Relaxed structures: amorphous SiO2/HfO2 with an oxide layer of 50% Gd and 50% Mg

Each slab has the added oxide between SiO2 below and HfO2 above. Learned potentials melted, quenched and relaxed it. DFT then relaxed only its middle, for up to 12 steps.

A slab (Gd4Hf24Mg4O106Si24), relaxed in r2SCAN:
162
Lattice="10.5 0 0 0 10.5 0 0 0 29" pbc="T T F"
O 7.487 4.775 5.341
O 4.785 4.361 5.45
O 6.222 2.207 5.613
O 2.153 3.563 5.81
O 9.976 4.324 5.774
O 9.567 6.902 5.806
Si 6.265 3.812 5.899
O 1.538 8.068 6.026
O 0.274 1.742 6.1
Si 8.825 5.439 6.104
O 9.984 9.557 6.195
O 6.051 10.086 6.173
O 8.296 1.01 6.267
Si 0.625 3.317 6.344
Si 3.409 4.463 6.333
O 2.889 5.972 6.355
O 4.306 8.141 6.43
Si 10.488 8.053 6.544
Si 6.728 1.001 6.597
Si 9.77 0.587 6.688
Si 2.859 7.511 6.795
Si 5.507 8.925 7.176
O 6.395 3.799 7.52
O 8.242 5.737 7.59
O 6.797 7.999 7.614
O 0.604 3.731 7.899
O 3.838 4.085 7.867
O 6.477 1.127 8.225
O 0.049 7.833 8.196
O 9.853 0.628 8.294
Si 7.15 6.618 8.407
O 2.609 7.785 8.378
Si 5.287 4.387 8.529
O 4.895 9.647 8.495
O 5.663 5.964 8.595
O 3.828 1.565 9.101
Si 5.188 0.588 9.2
Si 1.275 8.091 9.2
Si 0.498 3.171 9.407
O 1.283 1.686 9.594
Mg 7.573 2.975 9.715
O 9.474 3.285 9.788
O 0.991 9.568 9.805
Si 10.055 10.385 9.752
O 5.665 3.633 9.912
O 7.747 6.888 9.89
O 8.932 9.186 9.929
Si 2.749 2.268 10.118
O 1.845 3.815 10.246
O 1.28 6.98 10.371
O 5.68 0.546 10.677
Si 8.363 8.019 10.865
O 9.712 0.762 11.056
O 3.334 2.345 11.622
O 7.628 2.451 11.597
Mg 5.562 2.142 11.688
Si 0.694 7.144 11.838
O 9.552 7.301 11.805
O 7.294 8.544 11.964
Si 9.084 1.907 12.052
O 10.309 2.93 12.407
O 1.295 8.47 12.528
Gd 1.728 3.66 12.709
O 0.94 5.858 12.785
O 3.375 9.87 13.376
O 5.277 1.315 13.542
O 6.476 6.613 13.499
Si 6.977 8.172 13.514
O 8.841 1.241 13.554
Si 1.996 9.152 13.817
O 5.878 9.238 14.127
Si 4.702 10.396 14.138
O 8.184 4.608 14.216
O 5.584 4.198 14.335
Gd 9.769 6.083 14.3
O 8.374 8.228 14.382
Si 6.719 5.315 14.466
O 0.914 10.051 14.575
O 3.121 3.102 14.822
O 2.427 7.924 14.799
Mg 8.819 2.794 14.893
O 0.422 4.141 14.909
Gd 9.354 10.231 14.926
Hf 5.146 2.473 15.214
O 4.279 0.479 15.631
O 7.066 2.024 15.711
O 6.875 5.975 15.935
Hf 1.909 3.899 16.084
O 2.97 5.724 16.071
Si 1.996 7.059 16.061
O 9.822 1.619 16.234
O 0.406 6.709 16.158
O 4.982 2.236 17.38
Gd 6.992 0.832 17.535
O 1.87 2.304 17.455
O 2.45 7.688 17.494
O 9.012 10.095 17.614
O 8.785 4.73 17.729
O 1.823 10.214 17.736
Hf 0.184 0.896 17.82
O 5.181 4.747 17.823
Hf 3.571 0.809 17.861
Hf 7.012 5.886 17.852
O 5.191 10.089 17.858
O 1.725 4.896 17.992
Mg 10.346 6.029 18.132
Hf 3.67 6.107 18.242
O 5.452 7.213 18.22
O 8.218 7.338 18.369
O 7.124 2.368 19.083
O 10.385 2.347 19.154
Hf 5.245 3.356 19.23
O 0.179 7.67 19.152
Hf 1.734 3.451 19.342
Hf 1.825 8.755 19.258
Hf 8.971 8.874 19.275
O 3.502 2.236 19.414
Hf 8.765 3.619 19.355
Hf 5.176 8.812 19.358
O 3.451 7.534 19.695
O 7.064 9.742 19.722
O 3.525 10.103 19.723
O 0.12 10.156 19.748
O 3.542 4.754 19.793
O 7.017 4.843 19.761
O 10.492 4.78 19.843
O 1.792 3.637 21.419
O 5.295 3.634 21.417
O 8.789 3.636 21.416
O 1.796 8.887 21.423
O 5.29 8.885 21.416
O 8.791 8.885 21.419
O 1.792 0.915 21.615
O 5.29 0.913 21.616
O 8.791 0.912 21.613
O 1.793 6.165 21.613
O 5.292 6.162 21.611
O 8.793 6.164 21.613
Hf 0.041 5.052 21.901
Hf 3.542 5.05 21.899
Hf 7.041 5.05 21.9
Hf 0.042 10.302 21.904
Hf 3.541 10.3 21.904
Hf 7.04 10.3 21.901
Hf 1.792 2.388 23.003
Hf 5.291 2.388 23.004
Hf 8.79 2.388 23.001
Hf 1.794 7.636 23.005
Hf 5.292 7.637 23.001
Hf 8.792 7.637 23.004
O 0.041 1.243 23.428
O 3.54 1.241 23.43
O 7.042 1.242 23.426
O 0.039 3.684 23.374
O 3.543 3.683 23.375
O 7.042 3.684 23.377
O 0.043 6.491 23.427
O 3.543 6.489 23.426
O 7.042 6.491 23.425
O 0.041 8.933 23.379
O 3.545 8.932 23.381
O 7.039 8.934 23.376

A slab (Gd4Hf24Mg4O106Si24), relaxed in r2SCAN:
162
Lattice="10.5 0 0 0 10.5 0 0 0 29" pbc="T T F"
O 8.751 1.072 5.465
O 0.899 1.515 5.581
O 9.747 3.645 5.672
O 7.981 8.925 5.742
O 6.188 0.344 5.942
O 9.071 6.394 5.949
O 3.649 1.097 5.997
Si 9.928 2.061 6.052
Si 7.746 10.481 6.182
O 7.373 4.471 6.321
Si 8.949 4.845 6.454
Si 2.13 1.106 6.58
Si 8.864 7.868 6.624
O 10.311 8.581 6.703
Si 5.07 1.144 6.795
O 5.533 2.681 6.961
O 1.906 10.106 7.157
Si 6.373 3.944 7.472
O 9.815 1.931 7.681
O 2.064 2.247 7.713
O 8.029 0.079 7.788
O 5.334 5.141 7.812
Si 0.784 9.171 7.84
O 9.45 4.824 8.011
O 8.181 7.773 8.109
O 4.922 0.519 8.295
O 1.421 7.861 8.525
Si 9.256 0.728 8.62
O 7.304 3.575 8.765
O 10.433 10.126 8.852
O 3.167 4.187 8.962
Si 4.35 5.271 9.081
Si 2.384 2.801 9.177
O 3.718 6.763 9.161
Si 8.474 4.614 9.31
Si 7.858 7.477 9.647
O 3.249 9.376 9.584
Si 4.109 0.233 9.651
O 7.598 5.883 9.733
Si 2.602 7.864 9.674
O 3.172 1.559 9.967
O 6.466 8.228 10.044
O 8.699 1.266 10.067
O 1.095 2.961 10.104
O 5.162 4.874 10.423
O 9.131 7.818 10.526
O 9.474 4.346 10.592
O 5.197 0.026 10.821
O 1.89 7.713 11.096
Si 0.337 3.778 11.25
Si 6.107 9.246 11.263
Si 8.639 0.53 11.524
O 7.561 9.872 11.639
O 10.12 10.46 11.761
Si 5.61 4.474 11.897
Gd 10.474 8.237 12.023
O 1.358 4.771 12.056
Mg 1.026 1.124 12.295
O 4.787 3.098 12.304
O 7.14 4.236 12.256
O 10.414 2.711 12.386
O 5.48 8.522 12.526
O 8.116 1.433 12.867
O 5.019 5.63 12.91
O 2.827 1.758 13.402
O 0.198 6.509 13.501
Gd 8.683 3.618 13.575
Si 1.308 5.35 13.605
O 8.493 7.752 13.594
Si 4.211 2.64 13.716
O 1.212 10.308 13.848
O 2.669 6.133 14.07
Si 4.146 5.52 14.263
Gd 6.432 7.977 14.319
Si 7.951 0.767 14.392
Si 2.381 0.667 14.556
O 3.814 3.953 14.607
O 9.235 10.352 14.64
O 5.109 1.817 14.739
O 0.735 4.324 14.721
O 6.7 10.292 14.651
O 8.19 5.204 15.034
Hf 9.362 6.836 15.026
O 3.467 10.134 15.046
O 8.072 2.115 15.332
O 5.126 6.129 15.394
O 1.497 1.396 15.743
O 0.328 8.193 15.835
Hf 0.22 10.17 15.802
Hf 5.136 0.179 15.929
Mg 6.59 4.976 16.067
O 8.056 7.821 16.204
O 5.321 8.708 16.294
Mg 1.08 3.288 16.372
O 9.625 0.595 17.282
O 3.781 1.1 17.321
O 9.875 3.339 17.341
O 6.603 3.498 17.369
O 6.477 0.849 17.483
O 9.916 6.09 17.488
Hf 8.254 2.242 17.562
O 6.597 6.114 17.68
O 3.24 6.584 17.698
Gd 1.21 7.525 17.758
Hf 5.036 7.526 17.854
O 1.479 9.74 17.912
Mg 5.076 2.365 17.998
Hf 8.342 7.391 18.081
O 1.638 4.089 18.21
O 6.816 8.488 18.748
O 9.809 8.554 18.79
O 4.387 9.2 18.844
Hf 3.049 0.194 18.908
Hf 10.123 4.686 18.91
O 4.664 3.901 19.043
Hf 3.082 5.136 19.142
Hf 10.204 10.441 19.092
O 8.303 3.572 19.227
Hf 6.577 4.753 19.181
Hf 6.37 10.311 19.209
O 8.271 0.803 19.484
O 8.323 6.068 19.641
O 1.249 6.169 19.637
O 1.307 1.065 19.658
O 4.846 1.126 19.667
O 4.901 6.336 19.662
O 3.053 5.037 21.261
O 6.554 5.038 21.259
O 10.061 5.044 21.264
O 3.054 10.289 21.257
O 6.559 10.287 21.257
O 10.053 10.293 21.259
O 10.056 2.321 21.45
O 3.056 2.314 21.453
O 6.558 2.314 21.453
O 3.056 7.563 21.455
O 6.557 7.564 21.454
O 10.058 7.57 21.453
Hf 1.304 1.203 21.739
Hf 4.805 1.201 21.741
Hf 8.308 1.202 21.742
Hf 1.306 6.451 21.748
Hf 4.806 6.45 21.744
Hf 8.308 6.453 21.743
Hf 3.055 3.786 22.844
Hf 6.557 3.785 22.842
Hf 10.057 3.787 22.845
Hf 3.057 9.037 22.841
Hf 6.558 9.037 22.842
Hf 10.057 9.039 22.843
O 1.306 5.08 23.224
O 4.804 5.079 23.217
O 8.303 5.079 23.214
O 1.305 10.332 23.212
O 4.806 10.329 23.213
O 8.305 10.33 23.217
O 1.304 2.638 23.268
O 4.807 2.638 23.267
O 8.308 2.638 23.27
O 1.306 7.891 23.271
O 4.807 7.889 23.268
O 8.308 7.888 23.27

A slab (Gd4Hf24Mg4O106Si24), relaxed in r2SCAN:
162
Lattice="10.5 0 0 0 10.5 0 0 0 30" pbc="T T F"
O 8.5 3.417 5.492
O 6.526 1.433 6.011
Si 7.221 2.867 6.412
O 3.839 0.305 6.58
O 5.876 3.805 6.625
Si 9.366 3.855 6.882
Si 5.399 0.698 6.977
O 9.153 5.465 7.034
O 0.466 3.497 7.102
O 6.089 9.77 7.245
O 1.533 9.385 7.431
Si 2.679 0.043 7.728
O 3.312 3.668 7.725
O 8.234 2.994 7.764
O 7.688 7.738 7.822
Si 4.943 3.433 7.935
O 1.906 1.447 7.96
Si 1.785 3.06 8.027
O 5.182 1.82 8.167
Si 8.811 6.591 8.155
O 10.291 7.312 8.347
Si 6.584 8.789 8.412
Si 1.046 8.331 8.61
O 5.242 8.067 9.035
O 5.672 4.279 9.115
O 2.461 7.602 9.054
O 3.459 9.999 9.074
O 8.081 5.749 9.352
O 1.367 3.552 9.523
O 7.314 9.8 9.461
Si 3.756 8.474 9.606
O 0.505 9.265 9.824
Si 6.797 5.018 10.044
O 6.054 6.284 10.815
Si 1.058 3.08 11.039
Si 7.704 9.721 11.046
O 7.245 3.923 11.089
O 0.388 6.939 11.123
O 10.356 1.98 11.225
O 3.787 8.51 11.191
Si 0.112 8.558 11.259
O 9.001 8.835 11.327
O 7.926 0.755 11.651
O 2.406 2.478 11.709
O 0.656 4.408 11.839
O 6.511 8.837 11.865
Si 6.334 7.174 12.1
Si 9.246 1.555 12.339
Si 0.881 5.931 12.283
O 4.709 1.278 12.405
Gd 6.178 2.931 12.592
O 0.784 8.956 12.634
O 2.454 6.126 12.69
O 7.712 6.66 12.771
Si 3.213 1.718 12.87
O 4.719 4.503 12.861
O 8.721 2.969 13.026
Gd 4.327 9.456 13.011
O 5.031 7.062 13.145
O 2.578 0.303 13.294
Si 3.912 5.783 13.339
O 10.315 6.106 13.534
O 9.714 0.694 13.587
Si 8.779 6.358 13.934
O 3.25 2.564 14.27
Gd 0.85 10.124 14.423
Si 8.45 3.316 14.615
O 8.133 4.981 14.667
O 6.993 2.604 14.778
O 3.571 5.687 14.945
O 5.771 10 14.911
O 8.652 7.51 15.041
O 3.528 8.669 15.227
Mg 7.063 0.808 15.633
O 9.503 2.988 15.723
Si 2.952 2.244 15.835
Si 4.996 8.979 15.923
O 1.655 1.297 16.095
O 5.855 7.636 16.21
O 0.594 8.645 16.161
O 2.345 3.726 16.378
Si 3.161 5.161 16.403
Gd 6.707 5.786 16.458
O 4.293 1.894 16.638
O 8.483 10.16 16.559
Hf 9.277 8.369 16.718
Mg 2.362 8.14 16.785
Mg 0.365 2.638 16.931
O 4.588 5.139 17.212
O 2.159 6.137 17.258
O 4.635 9.639 17.36
O 6.89 1.522 17.53
O 8.517 6.627 17.54
Hf 5.058 0.874 18.19
Hf 8.325 0.524 18.499
O 10.344 1.428 18.457
O 2.369 8.909 18.631
O 10.219 4.106 18.68
O 6.7 4.995 18.745
O 9.839 9.331 18.716
O 3.041 1.052 18.957
O 3.056 3.963 19.005
O 6.696 9.948 18.998
Hf 1.302 0.142 19.136
Hf 1.432 5.264 19.157
Hf 4.71 5.355 19.284
Hf 8.601 5.54 19.259
O 10.492 6.594 19.623
O 5.139 7.296 19.689
O 5.119 1.923 19.962
O 2.884 6.367 20.002
O 8.331 1.834 20.056
O 8.07 7.172 20.274
Hf 3.236 8.277 20.306
Hf 3.236 2.574 20.401
Hf 10.093 2.787 20.35
Hf 6.542 8.594 20.404
Hf 9.849 8.298 20.456
O 1.271 1.598 20.609
Mg 6.716 2.94 20.561
O 1.262 9.323 20.823
O 1.211 4.211 20.872
O 4.835 4.25 20.903
O 8.483 4.265 20.851
O 4.746 9.501 20.907
O 8.354 9.572 20.951
O 3.067 3.026 22.523
O 6.564 3.03 22.526
O 10.07 3.034 22.522
O 3.069 8.278 22.514
O 6.569 8.281 22.519
O 10.068 8.283 22.523
O 3.07 0.305 22.717
O 6.571 0.309 22.712
O 10.07 0.31 22.709
O 3.068 5.552 22.71
O 6.57 5.556 22.713
O 10.067 5.561 22.72
Hf 1.315 4.441 23.005
Hf 4.818 4.437 23.004
Hf 8.319 4.444 23.007
Hf 1.319 9.692 23.001
Hf 4.82 9.691 23.001
Hf 8.32 9.693 23.001
Hf 3.069 1.775 24.107
Hf 6.57 1.775 24.107
Hf 10.07 1.777 24.103
Hf 3.07 7.025 24.098
Hf 6.57 7.028 24.102
Hf 10.069 7.03 24.108
O 1.318 0.627 24.53
O 4.822 0.628 24.528
O 8.32 0.627 24.529
O 1.315 3.069 24.479
O 4.814 3.07 24.483
O 8.321 3.069 24.477
O 1.321 5.879 24.531
O 4.819 5.879 24.524
O 8.317 5.88 24.536
O 1.321 8.32 24.474
O 4.818 8.32 24.472
O 8.318 8.322 24.475

A slab (Gd4Hf24Mg4O106Si24), relaxed in r2SCAN:
162
Lattice="10.5 0 0 0 10.5 0 0 0 29" pbc="T T F"
O 1.021 2.878 5.475
O 8.848 3.365 5.455
O 9.662 0.844 5.606
O 3.728 3.622 5.641
O 8.934 8.699 5.603
O 1.872 5.429 5.662
O 8.555 5.945 5.685
O 5.6 1.878 5.943
O 6.349 4.383 5.937
Si 10.038 2.383 5.995
Si 2.183 3.877 6.071
Si 7.954 4.515 6.201
O 3.03 7.819 6.289
Si 8.817 10.15 6.337
Si 5.149 3.364 6.389
Si 9.135 7.288 6.404
O 4.617 9.996 6.458
O 7.244 10.468 6.454
Si 1.817 6.752 6.617
O 0.26 7.228 6.582
Si 5.798 0.552 6.834
Si 4.233 8.568 7.124
O 5.679 7.827 7.319
O 10.024 2.492 7.623
O 2.139 3.711 7.691
O 8.171 4.303 7.817
O 8.223 7.359 7.763
O 9.385 9.998 7.838
O 4.959 3.397 8.017
O 2.187 6.271 8.129
O 5.723 0.973 8.416
Si 6.803 7.678 8.488
Si 9.48 3.697 8.565
O 3.749 8.803 8.638
O 1.15 9.013 8.636
O 0.044 4.913 8.667
Si 1.66 4.864 8.724
Si 10.202 9.527 9.12
Si 5.294 2.339 9.208
O 6.844 9.054 9.325
O 6.808 6.393 9.498
Si 2.497 9.081 9.55
O 0.003 0.452 9.9
O 2.594 0.083 10.138
O 3.92 2.346 10.059
O 8.974 3.377 10.078
O 6.481 2.681 10.241
O 2.289 4.472 10.183
O 9.28 8.686 10.154
Si 7.742 9.061 10.695
Si 1.254 0.664 10.875
O 2.339 8.128 10.874
Si 2.844 3.137 10.962
Si 7.526 6.324 10.969
Si 7.669 3.386 11.083
O 1.52 2.199 11.234
O 9.136 6.327 11.402
O 7.068 4.875 11.506
O 7.094 7.793 11.542
O 7.719 10.394 11.513
O 1.051 10.137 12.132
Si 1.753 8.665 12.288
O 3.493 3.36 12.43
O 8.073 2.754 12.514
Si 9.648 6.777 12.889
O 0.6 7.646 12.905
O 5.247 1.311 12.96
Gd 7.346 0.715 13.381
O 2.801 8.802 13.516
Si 4.176 2.379 13.579
O 8.634 7.782 13.64
O 9.938 5.404 13.728
Mg 4.309 10.133 13.712
Mg 9.379 3.182 13.994
O 3.126 1.288 14.233
O 9.468 1.224 14.295
O 6.103 9.502 14.327
O 4.796 3.333 14.711
Mg 1.269 8.411 14.799
O 0.575 3.426 15.101
Hf 7.255 8.049 15.087
Mg 1.551 1.697 15.233
O 5.873 6.695 15.192
O 0.763 10.176 15.408
Gd 6.299 4.638 15.497
Si 9.773 0.296 15.557
O 8.205 3.401 15.67
Hf 0.129 5.261 15.657
O 8.502 9.792 15.748
O 1.456 6.773 15.766
O 8.701 6.451 15.894
O 9.78 1.056 17.057
O 2.192 1.495 17.183
Gd 3.193 6.465 17.222
O 1.924 4.575 17.286
O 7.091 8.272 17.337
O 4.628 4.665 17.388
O 4.239 8.559 17.393
O 9.826 4.883 17.533
O 4.64 1.432 17.614
O 7.23 4.863 17.599
O 7.402 1.3 17.68
Hf 8.376 3.117 17.669
O 9.669 8.296 17.672
Hf 3.407 10.31 17.796
Hf 3.255 3.121 17.881
Hf 8.433 6.586 17.852
Hf 8.311 9.953 17.881
O 1.716 9.737 18.652
O 1.642 6.661 18.837
Gd 0.6 1.301 18.916
Hf 0.681 4.793 19.042
Hf 5.664 8.253 18.994
Hf 5.953 1.391 19.125
Hf 5.804 4.876 19.099
Hf 0.463 8.248 19.132
O 6.967 3.14 19.267
O 9.7 3.105 19.326
O 1.863 3.152 19.336
O 6.905 6.661 19.285
O 6.819 9.956 19.264
O 4.405 6.572 19.416
O 4.465 3.138 19.55
O 4.328 10.141 19.529
O 9.61 10.062 19.508
O 9.684 6.507 19.553
O 0.294 1.334 21.16
O 5.547 1.337 21.179
O 0.295 4.829 21.164
O 5.545 4.836 21.179
O 0.295 8.335 21.162
O 5.548 8.331 21.178
O 3.019 1.333 21.367
O 8.266 1.33 21.363
O 3.021 4.83 21.369
O 8.266 4.832 21.357
O 3.022 8.335 21.368
O 8.267 8.33 21.354
Hf 9.384 3.082 21.642
Hf 9.385 6.581 21.642
Hf 9.383 10.081 21.641
Hf 4.137 3.081 21.665
Hf 4.138 6.583 21.662
Hf 4.136 10.084 21.661
Hf 1.543 1.331 22.75
Hf 1.546 8.332 22.749
Hf 6.802 1.329 22.761
Hf 1.547 4.828 22.752
Hf 6.803 4.831 22.758
Hf 6.804 8.328 22.756
O 0.252 3.08 23.117
O 5.508 3.085 23.138
O 0.253 6.582 23.116
O 5.507 6.582 23.138
O 0.251 10.087 23.115
O 5.507 10.084 23.133
O 2.694 3.078 23.186
O 7.951 3.082 23.174
O 2.693 6.581 23.178
O 7.951 6.581 23.172
O 2.692 10.082 23.182
O 7.95 10.075 23.175

A slab (Gd4Hf24Mg4O106Si24), relaxed in r2SCAN:
162
Lattice="10.5 0 0 0 10.5 0 0 0 29" pbc="T T F"
O 0.058 4.29 5.507
O 0.013 8.662 5.499
O 9.067 2.102 5.616
O 8.322 10.027 5.578
O 1.52 6.485 5.75
O 8.272 7.332 5.773
O 2.578 8.879 5.839
O 6.614 1.457 5.897
O 2.605 4.09 5.872
O 8.034 4.657 5.969
Si 9.034 8.709 6.149
Si 9.26 3.594 6.176
Si 1.323 4.971 6.247
Si 1.286 8.006 6.228
Si 8.101 0.973 6.252
O 4.821 10.1 6.262
O 4.25 2.17 6.356
O 4.728 7.453 6.393
O 4.949 4.838 6.695
Si 3.943 8.838 6.689
Si 5.319 1.043 6.752
Si 3.852 3.66 6.785
Si 8.076 6.075 6.776
Si 5.199 6.271 7.399
O 6.773 6.34 7.66
O 9.481 3.463 7.793
O 1.049 8.034 7.84
O 9.126 8.83 7.773
O 8.233 0.871 7.875
O 1.112 4.947 7.875
O 9.29 6.03 7.858
O 5.707 0.946 8.343
O 3.523 3.583 8.345
O 3.565 8.89 8.268
Si 10.117 4.784 8.497
O 4.507 6.543 8.847
Si 10.39 8.672 8.776
Si 7.152 0.854 9.094
O 1.491 1.993 9.121
O 0.254 10.111 9.441
Si 3.865 7.902 9.514
Si 2.741 2.95 9.632
O 7.525 2.259 9.898
O 10.389 7.534 9.935
O 7.185 9.988 9.933
O 9.624 4.407 9.996
Si 0.665 1.011 10.14
O 2.461 7.931 10.334
Si 8.832 3.032 10.545
O 2.075 4.064 10.591
O 4.914 8.44 10.599
O 9.94 1.882 10.656
O 3.624 2.068 10.71
Si 1.096 7.49 11.025
Si 7.598 9.491 11.419
O 1.538 0.706 11.521
O 8.261 7.982 11.486
O 1.323 6.129 11.755
Si 3.071 1.188 11.988
O 8.404 3.588 11.996
Si 1.974 4.702 12.091
Si 4.775 8.992 12.133
O 4.029 10.431 12.127
O 8.613 10.493 12.082
O 0.367 8.337 12.254
O 6.334 9.371 12.483
O 6.789 5.535 12.736
Si 9.32 7.741 12.688
O 3.358 4.808 12.852
Si 8.189 4.872 12.952
O 9.381 6.11 12.996
O 0.834 4.071 13.076
O 4.019 8.009 13.115
O 2.838 1.871 13.454
Mg 0.337 9.797 13.685
Mg 0.864 2.241 13.811
Mg 8.135 10.207 13.916
Gd 5.114 5.151 13.999
O 9.165 8.564 14.046
O 9.896 0.942 14.241
O 8.561 4.305 14.438
Hf 10.479 5.199 14.787
O 1.802 9.756 14.955
Gd 3.048 7.961 15.095
O 1.266 6.62 15.248
O 7.081 0.437 15.284
Mg 3.77 2.159 15.263
O 5.37 3.371 15.301
O 0.357 3.333 15.395
O 5.065 6.815 15.374
Gd 8.623 2.23 15.487
O 2.317 2.081 16.783
O 10.007 5.342 16.829
O 4.739 1.47 16.904
Hf 6.234 0.082 17.019
O 7.157 4.979 17.037
Gd 0.976 10.157 16.983
O 10.113 1.425 17.07
O 5.196 8.836 17.096
Hf 5.773 6.722 17.196
O 10.17 8.37 17.159
O 1.985 4.998 17.305
O 4.61 5.03 17.272
O 7.343 1.971 17.412
Hf 0.723 3.395 17.379
Hf 5.885 3.458 17.357
O 2.405 8.245 17.412
Hf 0.857 6.765 17.599
O 7.871 10.06 18
O 7.518 7.164 18.152
Hf 3.404 1.655 18.45
O 9.471 3.389 18.451
Hf 8.915 1.299 18.707
Hf 8.404 5.218 18.73
O 2.222 0.154 18.84
Hf 3.356 5.101 18.822
O 4.45 6.925 18.758
Hf 8.91 8.503 18.788
Hf 3.808 8.835 18.85
O 4.501 3.234 19.015
O 4.956 0.055 19.076
O 1.867 3.206 19.18
O 9.924 6.768 19.172
O 10.141 10.095 19.244
O 6.863 3.893 19.34
O 1.847 6.327 19.484
O 7.604 1.07 20.256
O 10.159 1.642 20.428
O 2.609 8.976 20.488
O 9.897 4.766 20.584
O 7.662 5.881 20.602
O 4.245 5.096 20.718
O 7.834 8.712 20.658
O 5.149 8.47 20.8
Hf 0.752 3.264 20.964
Hf 5.737 3.577 20.985
Hf 1.038 10.419 21
O 5.042 1.655 21.14
Hf 6.179 10.316 21.067
Hf 0.644 6.526 21.221
O 0.186 8.495 21.336
O 2.065 1.815 21.491
Hf 6.316 6.999 21.747
Hf 8.736 1.5 21.91
O 7.37 2.996 22.032
O 1.681 4.721 21.97
Hf 8.525 4.808 22.127
Hf 3.524 8.635 22.203
O 6.247 5.071 22.433
O 2.228 7.049 22.429
Hf 8.909 8.779 22.369
O 10.057 0.051 22.52
Hf 3.535 5.308 22.533
Hf 3.651 1.406 22.573
O 9.832 3.189 22.553
O 9.608 6.468 22.613
O 7.559 10.457 22.575
O 2.329 10.198 22.733
O 4.843 10.216 22.693
O 3.982 3.356 23.048
O 4.613 7.021 22.966
O 7.375 7.757 23.14

A slab (Gd4Hf24Mg4O106Si24), relaxed in r2SCAN:
162
Lattice="10.5 0 0 0 10.5 0 0 0 28" pbc="T T F"
O 4.976 3.59 5.074
O 7.311 4.863 5.125
O 5.118 6.359 5.134
O 6.064 8.851 5.186
O 5.819 0.955 5.275
O 8.28 0.032 5.406
O 8.697 2.614 5.38
O 0.345 1.408 5.452
O 3.318 1.573 5.552
Si 5.746 4.946 5.59
Si 4.845 2.131 5.826
O 3.46 8.271 5.789
Si 6.719 10.214 5.811
Si 8.514 4.124 5.937
O 9.864 5.05 5.883
Si 5.002 7.804 5.864
Si 9.296 1.217 5.956
Si 1.825 1.175 6.13
O 1.703 10.051 6.135
O 1.164 7.209 6.341
Si 2.095 8.552 6.616
Si 0.31 5.913 6.915
O 5.679 4.941 7.223
O 5.481 2.404 7.336
O 1.847 2.175 7.418
O 7.958 3.794 7.434
O 6.62 9.999 7.448
O 5.318 7.782 7.463
O 9.252 0.925 7.585
O 1.253 4.799 7.647
Si 6.4 3.652 7.907
O 9.771 6.56 7.94
O 2.117 8.838 8.214
Si 1.799 3.466 8.396
Si 5.643 9.071 8.397
O 8.858 8.914 8.614
O 4.357 10.012 8.715
Si 9.119 0.008 8.929
Si 9.483 7.553 9.107
O 3.223 3.677 9.178
O 6.241 3.896 9.464
O 0.664 3.188 9.566
O 0.139 10.405 9.621
Si 1.423 9.192 9.658
O 6.347 8.433 9.783
O 8.075 0.675 9.907
O 8.386 6.647 9.901
O 0.326 7.893 9.861
O 2.321 0.223 10.144
Si 3.938 0.152 10.179
O 4.45 1.69 10.392
Si 3.674 3.104 10.643
Mg 0.91 1.551 10.689
Si 7.205 7.415 10.744
O 2.433 8.386 10.721
Si 6.27 4.497 10.962
Gd 9.75 4.264 11.137
O 6.309 6.111 11.194
Mg 7.814 1.658 11.452
O 7.547 3.682 11.538
O 4.754 4.072 11.493
O 4.507 9.84 11.461
O 2.452 3.065 11.695
O 9.898 2.139 11.91
O 2.169 5.988 12.014
Si 1.943 7.58 12.022
O 8.113 8.069 11.967
O 9.588 5.898 12.376
O 0.453 8.137 12.425
Si 9.495 7.446 12.744
Si 4.069 9.398 12.975
Hf 3.046 4.593 13.236
O 2.921 8.231 13.204
O 8.023 0.999 13.3
Si 9.483 1.761 13.508
O 3.209 0.187 13.589
O 5.417 8.949 13.703
O 0.069 0.857 14.214
O 9.198 3.233 14.165
O 4.237 5.903 14.241
O 3.461 2.872 14.322
O 9.403 7.757 14.313
O 1.708 4.944 14.579
Si 3.655 1.317 14.775
Mg 1.411 10.165 14.823
Gd 6.827 10.268 14.802
O 5.104 0.853 15.231
Hf 5.65 6.799 15.36
O 7.42 5.671 15.482
O 7.085 8.202 15.539
O 2.428 1.069 15.814
Gd 2.489 6.726 15.778
Hf 8.426 3.907 15.887
Gd 1.617 3.196 16.09
Hf 8.734 7.308 16.077
O 1.354 8.622 16.119
O 7.049 2.522 16.202
O 4.418 8.139 16.281
O 9.843 5.569 16.554
O 9.942 2.73 16.66
O 5.136 5.729 16.993
O 9.459 8.954 17.168
O 2.442 4.946 17.281
O 4.434 2.386 17.424
O 6.569 9.296 17.8
Hf 6.386 2.416 18.019
O 1.55 2.121 18.133
O 7.905 4.112 18.09
Hf 1.149 8.849 18.063
O 8.09 6.909 18.189
O 2.789 7.425 18.197
Hf 4.612 8.885 18.152
O 2.833 10.027 18.236
O 8.067 1.043 18.383
Hf 10.008 2.022 18.473
Hf 3.808 5.624 18.494
Hf 9.576 5.587 18.535
Mg 6.605 5.653 18.463
Hf 3.327 1.438 18.643
Hf 8.287 9.521 18.627
O 0.021 0.052 18.991
O 0.184 7.268 19.015
O 5.182 0.471 19.052
O 10.469 3.876 19.13
O 5.379 4.062 19.076
O 5.266 7.178 19.089
O 3.976 2.071 20.661
O 9.227 2.067 20.66
O 3.978 5.563 20.655
O 9.226 5.569 20.656
O 3.976 9.08 20.653
O 9.224 9.079 20.652
O 6.502 2.065 20.849
O 1.249 9.07 20.849
O 1.251 2.069 20.859
O 1.248 5.566 20.853
O 6.5 5.562 20.856
O 6.498 9.065 20.853
Hf 0.133 0.319 21.144
Hf 5.383 0.316 21.142
Hf 0.135 3.815 21.147
Hf 5.383 3.812 21.147
Hf 0.136 7.319 21.14
Hf 5.388 7.314 21.143
Hf 2.719 2.067 22.247
Hf 7.966 2.063 22.242
Hf 2.721 5.566 22.238
Hf 7.971 5.562 22.241
Hf 2.72 9.07 22.237
Hf 7.971 9.067 22.238
O 4.009 0.319 22.615
O 9.258 0.315 22.617
O 4.011 3.817 22.619
O 9.258 3.818 22.615
O 4.012 7.319 22.608
O 9.263 7.32 22.609
O 1.567 0.316 22.671
O 6.815 0.316 22.667
O 1.57 3.82 22.673
O 6.819 3.811 22.671
O 1.574 7.318 22.661
O 6.824 7.314 22.668
